Relaxed crystal structures

Rb2OsO2Cl4 (I4/mmm), relaxed in r2SCAN+rVV10:
{"group": "I4/mmm", "cell": {"a": 6.996, "c": 9.039}, "sites": [["Rb", "4d", 0, 0.5, 0.25], ["Os", "2a", 0, 0, 0], ["O", "4e", 0, 0, 0.192], ["Cl", "8h", 0.2426, 0.2426, 0]]}

RbF·2H2O (I4/mcm), relaxed in r2SCAN+rVV10:
{"group": "I4/mcm", "cell": {"a": 6.452, "c": 8.043}, "sites": [["Rb", "4a", 0, 0, 0.25], ["F", "4b", 0, 0.5, 0.25], ["O", "8h", 0.1868, 0.6868, 0], ["H", "16l", 0.118, 0.618, 0.0939]]}

RbF·H2O (Cmce), relaxed in r2SCAN+rVV10:
{"group": "Cmce", "cell": {"a": 13.573, "b": 6.158, "c": 6.162}, "sites": [["Rb", "8d", 0.3578, 0, 0], ["F", "8d", 0.1569, 0, 0], ["O", "8f", 0, 0.1793, 0.1795], ["H", "16g", 0.0567, 0.1088, 0.109]]}

RbF·H2O (Imm2), relaxed in r2SCAN+rVV10:
{"group": "Imm2", "cell": {"a": 4.024, "b": 4.223, "c": 8.649}, "sites": [["F", "2a", 0, 0, 0], ["Rb", "2b", 0, 0.5, 0.2734], ["O", "2b", 0, 0.5, 0.6772], ["H", "4c", 0.3067, 0, 0.1053]]}

Rb2TaOF5 (I4), relaxed in r2SCAN+rVV10:
{"group": "I4", "cell": {"a": 5.849, "c": 9.693}, "sites": [["Rb", "4b", 0, 0.5, 0.228], ["Ta", "2a", 0, 0, -0.011], ["O", "2a", 0, 0, 0.1726], ["F", "2a", 0, 0, 0.7734], ["F", "8c", 0.2808, 0.1734, 0.9676]]}

RbB(OH)4 (I-4), relaxed in r2SCAN+rVV10:
{"group": "I-4", "cell": {"a": 5.996, "c": 5.574}, "sites": [["Rb", "2c", 0, 0.5, 0.25], ["B", "2a", 0, 0, 0], ["O", "8g", 0.1963, -0.0588, 0.1476], ["H", "8g", 0.2513, 0.0703, 0.2352]]}

RbClO4 (I-4), relaxed in r2SCAN+rVV10:
{"group": "I-4", "cell": {"a": 6.629, "c": 4.274}, "sites": [["Rb", "2c", 0, 0.5, 0.25], ["Cl", "2a", 0, 0, 0], ["O", "8g", 0.1605, -0.0814, 0.1931]]}

RbAl(OH)4 (I-4), relaxed in r2SCAN+rVV10:
{"group": "I-4", "cell": {"a": 6.422, "c": 5.708}, "sites": [["Rb", "2c", 0, 0.5, 0.25], ["Al", "2a", 0, 0, 0], ["O", "8g", 0.2229, -0.0585, 0.1652], ["H", "8g", 0.2832, 0.063, 0.2441]]}

Rb2HfOF4 (P4/mmm), relaxed in r2SCAN+rVV10:
{"group": "P4/mmm", "cell": {"a": 6.24, "c": 4.023}, "sites": [["Rb", "2e", 0, 0.5, 0.5], ["Hf", "1a", 0, 0, 0], ["O", "1b", 0, 0, 0.5], ["F", "4j", 0.2306, 0.2306, 0]]}

RbF·2H2O (Fmm2), relaxed in r2SCAN:
{"group": "Fmm2", "cell": {"a": 9.081, "b": 9.203, "c": 8.498}, "sites": [["Rb", "8c", 0, 0.2084, 0], ["O", "4a", 0, 0, 0.2644], ["O", "4a", 0, 0, 0.6422], ["O", "8b", 0.25, 0.25, 0.2089], ["H", "8d", 0.0851, 0, 0.7128], ["H", "8d", 0.088, 0, 0.3301], ["H", "16e", 0.2436, 0.1631, 0.7752], ["F", "8d", 0.2162, 0, 0.8642]]}

RbF·2H2O (Ama2), relaxed in r2SCAN+rVV10:
{"group": "Ama2", "cell": {"a": 8.956, "b": 6.135, "c": 6.367}, "sites": [["Rb", "4a", 0, 0, 0.466], ["O", "4a", 0, 0, 0.0225], ["H", "8c", 0.0859, -0.0366, -0.0655], ["F", "4b", 0.25, -0.1336, -0.1615], ["O", "4b", 0.25, -0.2143, 0.2608], ["H", "4b", 0.25, -0.3729, 0.2813], ["H", "4b", 0.25, -0.1869, 0.1097]]}

Rb2HfOF4 (P4/mmm), relaxed in r2SCAN:
{"group": "P4/mmm", "cell": {"a": 6.338, "c": 4.029}, "sites": [["Rb", "2e", 0, 0.5, 0.5], ["Hf", "1a", 0, 0, 0], ["O", "1b", 0, 0, 0.5], ["F", "4j", 0.2274, 0.2274, 0]]}

Rb2HfOF4 (Pnma), relaxed in r2SCAN+rVV10:
{"group": "Pnma", "cell": {"a": 7.65, "b": 5.933, "c": 12.166}, "sites": [["Rb", "4c", 0.6452, 0.25, 0.9237], ["Rb", "4c", 0.9923, 0.25, 0.2274], ["Hf", "4c", 0.1455, 0.25, 0.9414], ["O", "4a", 0, 0, 0], ["F", "8d", 0.3193, 0.0133, 0.88], ["F", "4c", 0.2998, 0.25, 0.0803], ["F", "4c", 1.0234, 0.25, 0.7951]]}

Rb2HfOF4 (C2/m), relaxed in r2SCAN+rVV10:
{"group": "I2/m", "cell": {"a": 7.581, "b": 5.988, "c": 12.17, "beta": 94.29}, "sites": [["Rb", "4i", 0.8864, 0.5, 0.1758], ["Rb", "4i", 0.2281, 0.5, 0.4767], ["Hf", "4i", 0.3852, 0.5, 0.1906], ["O", "4e", 0.25, 0.25, 0.25], ["F", "8j", 0.556, 0.2681, 0.1293], ["F", "4i", 0.5547, 0.5, 0.3311], ["F", "4i", 0.224, 0.5, 0.0498]]}

Rb(HF)F·H2O (P21), relaxed in r2SCAN+rVV10:
{"group": "P2_1", "cell": {"a": 6.124, "b": 6.271, "c": 4.242, "beta": 82.41}, "sites": [["Rb", "2a", 0.7257, 0, -0.0361], ["F", "2a", 0.7484, 0.4677, 0.1163], ["F", "2a", 0.5396, 0.2809, 0.5173], ["O", "2a", 0.9417, 0.6407, 0.5892], ["H", "2a", 0.8663, 0.5943, 0.4125], ["H", "2a", 0.864, 0.5599, 0.7666], ["H", "2a", 0.6389, 0.3675, 0.3486]]}

Rb(HF)F·H2O (Pc), relaxed in r2SCAN:
{"group": "Pc", "cell": {"a": 4.259, "b": 6.393, "c": 6.192, "beta": 83.75}, "sites": [["Rb", "2a", 0, 0.7221, 0], ["F", "2a", 0.1327, 0.7639, 0.4827], ["F", "2a", 0.5072, 0.5547, 0.292], ["O", "2a", 0.6061, 0.9244, 0.6836], ["H", "2a", 0.4234, 0.8825, 0.6118], ["H", "2a", 0.7771, 0.8529, 0.5952], ["H", "2a", 0.3506, 0.6538, 0.3806]]}

Rb(HF)F·H2O (Cc), relaxed in r2SCAN+rVV10:
{"group": "Ia", "cell": {"a": 6.083, "b": 6.597, "c": 8.136, "beta": 81.8}, "sites": [["Rb", "4a", 0, 0.7884, 0], ["F", "4a", 0.4684, 0.7965, 0.0712], ["F", "4a", 0.2928, 0.5339, 0.2281], ["O", "4a", 0.6726, 0.922, 0.3228], ["H", "4a", 0.5936, 0.8859, 0.2307], ["H", "4a", 0.5914, 0.8416, 0.413], ["H", "4a", 0.3768, 0.6497, 0.1629]]}

Rb(HF)F·H2O (Cc), relaxed in r2SCAN:
{"group": "Cc", "cell": {"a": 6.316, "b": 6.278, "c": 8.823, "beta": 91.53}, "sites": [["Rb", "4a", 0.493, -0.0081, 0.894], ["F", "4a", 0.0523, 0.945, 0.0169], ["F", "4a", 0.244, 0.7528, 0.1954], ["O", "4a", 0.2312, 0.2724, 0.1794], ["H", "4a", 0.1567, 0.1659, 0.1177], ["H", "4a", 0.333, 0.3458, 0.1168], ["H", "4a", 0.1566, 0.8402, 0.1159]]}

RbHF2·H2O (Pc), relaxed in r2SCAN:
{"group": "Pc", "cell": {"a": 4.626, "b": 4.553, "c": 9.126, "beta": 71.99}, "sites": [["Rb", "2a", 0.525, 0.3492, 0.25], ["F", "2a", 0.4084, -0.1228, 0.0599], ["F", "2a", 0.1535, 0.272, 1.0095], ["H", "2a", 0.2838, 0.0766, 0.0295], ["O", "2a", 0.8857, -0.1678, 0.2912], ["H", "2a", 0.07, -0.1769, 0.2031], ["H", "2a", -0.0424, 0.8128, 0.3804]]}

Rb(HF)F·H2O (Pc), relaxed in r2SCAN+rVV10:
{"group": "Pc", "cell": {"a": 4.228, "b": 6.243, "c": 6.098, "beta": 83.82}, "sites": [["Rb", "2a", 0, 0.7234, 0], ["F", "2a", 0.12, 0.7678, 0.4808], ["F", "2a", 0.5064, 0.5549, 0.2934], ["O", "2a", 0.5911, 0.9274, 0.6897], ["H", "2a", 0.4075, 0.8876, 0.6144], ["H", "2a", 0.7624, 0.8541, 0.5988], ["H", "2a", 0.3467, 0.6561, 0.3803]]}

RbOCN (Ama2), relaxed in r2SCAN+rVV10:
{"group": "Ama2", "cell": {"a": 7.263, "b": 8.787, "c": 8.797}, "sites": [["Rb", "4a", 0, 0, -0.0081], ["Rb", "4a", 0, 0, 0.5], ["C", "4b", 0.25, 0.7509, 0.2465], ["N", "4b", 0.25, 0.7523, 0.3814], ["O", "4b", 0.25, 0.7505, 0.1079], ["C", "4b", 0.25, 0.2476, 0.2463], ["N", "4b", 0.25, 0.3827, 0.2477], ["O", "4b", 0.25, 0.1088, 0.2457]]}

RbOCN (Cm), relaxed in r2SCAN+rVV10:
{"group": "Cm", "cell": {"a": 5.182, "b": 5.15, "c": 5.406, "beta": 81.78}, "sites": [["Rb", "2a", 0, 0, 0], ["C", "2a", 0.4995, 0, 0.5062], ["N", "2a", 0.553, 0, 0.7124], ["O", "2a", 0.4461, 0, 0.2939]]}
